Relaxed point defects in AuSb (Pmma)

Each is one defect in a periodic cell, named by the atoms that it adds and removes. Nearby atoms may have rearranged, and its site needn't be the most stable one. Unless it was free, the lattice is the bulk crystal's, which may come from another functional.

One Au vacancy (Au23Sb24), relaxed in r2SCAN+rVV10:
47
Lattice="-5.8351 0 7.7451 0 0 15.4902 0 11.811 0" pbc="T T T"
Sb -1.464 3.948 4.184
Sb -1.464 7.862 4.184
Sb -1.468 0 4.265
Au -1.467 1.996 6.123
Sb -4.391 5.905 6.13
Au -1.459 5.905 6.073
Au -1.467 9.814 6.123
Sb -4.399 1.956 6.173
Sb -4.399 9.855 6.173
Au -3.18 0 7.746
Au -2.943 3.959 7.731
Au -2.943 7.851 7.731
Sb -1.465 1.89 9.209
Sb -1.465 9.92 9.209
Sb -1.462 5.905 9.32
Au -4.394 2.008 9.416
Au -4.387 5.905 9.434
Au -4.394 9.802 9.416
Sb -4.398 0 11.225
Sb -4.384 3.948 11.354
Sb -4.384 7.862 11.354
Sb -1.47 0 11.945
Sb -1.464 4.01 11.865
Sb -1.464 7.8 11.865
Au -1.467 2.046 13.707
Au -1.467 9.764 13.707
Au -1.461 5.905 13.834
Sb -4.37 1.956 13.912
Sb -4.364 5.905 13.871
Sb -4.37 9.854 13.912
Au -1.471 0 15.446
Au -5.583 0 15.487
Au -2.907 3.893 15.503
Au -0.022 3.894 15.504
Au -5.816 3.96 15.478
Au -5.816 7.85 15.478
Au -2.907 7.917 15.503
Au -0.022 7.917 15.504
Sb -1.459 5.905 17.084
Au -4.377 2.005 17.163
Sb -1.47 2.003 17.172
Au -4.37 5.905 17.18
Au -4.377 9.805 17.163
Sb -1.47 9.807 17.172
Sb -4.377 0 18.979
Sb -4.378 3.947 19.099
Sb -4.378 7.863 19.099

One Sb vacancy (Au24Sb23), relaxed in r2SCAN+rVV10:
47
Lattice="-5.8351 0 7.7451 0 0 15.4902 0 11.811 0" pbc="T T T"
Sb -1.466 0.099 4.23
Sb -1.475 7.867 4.202
Sb -1.492 3.973 4.26
Au -1.448 5.924 6.14
Sb -4.362 9.851 6.09
Au -1.444 9.884 6.054
Au -1.405 2.018 6.157
Sb -4.414 5.95 6.231
Sb -4.358 1.991 6.345
Au -0.002 0.016 7.729
Au -2.948 3.989 7.804
Au -5.777 7.903 7.818
Au -2.891 7.925 7.76
Au -5.815 11.748 7.832
Au -2.908 11.758 7.816
Sb -1.382 2.017 9.265
Au -4.358 1.964 9.435
Sb -1.555 5.928 9.366
Sb -1.535 9.825 9.448
Au -4.422 5.784 9.547
Au -4.384 9.857 9.587
Sb -4.398 7.777 11.368
Sb -4.36 0.125 11.48
Sb -4.352 3.7 11.567
Sb -1.432 0.037 11.988
Sb -1.485 7.889 11.956
Sb -1.428 3.924 12.071
Au -4.355 1.956 13.788
Au -1.462 1.962 13.921
Au -1.475 5.929 13.882
Au -1.454 9.857 13.853
Sb -4.327 5.839 14.023
Sb -4.374 9.864 13.954
Au -2.936 0.028 15.467
Au -5.653 3.903 15.461
Au -0.205 3.977 15.527
Au -5.818 7.898 15.499
Au -2.862 7.859 15.561
Au -4.334 1.975 17.043
Sb -1.5 2.004 16.979
Au -4.423 5.886 17.13
Sb -1.448 5.872 17.145
Sb -1.409 9.814 17.162
Au -4.392 9.853 17.171
Sb -4.367 0.012 19.04
Sb -4.353 3.905 18.955
Sb -4.393 7.858 19.074
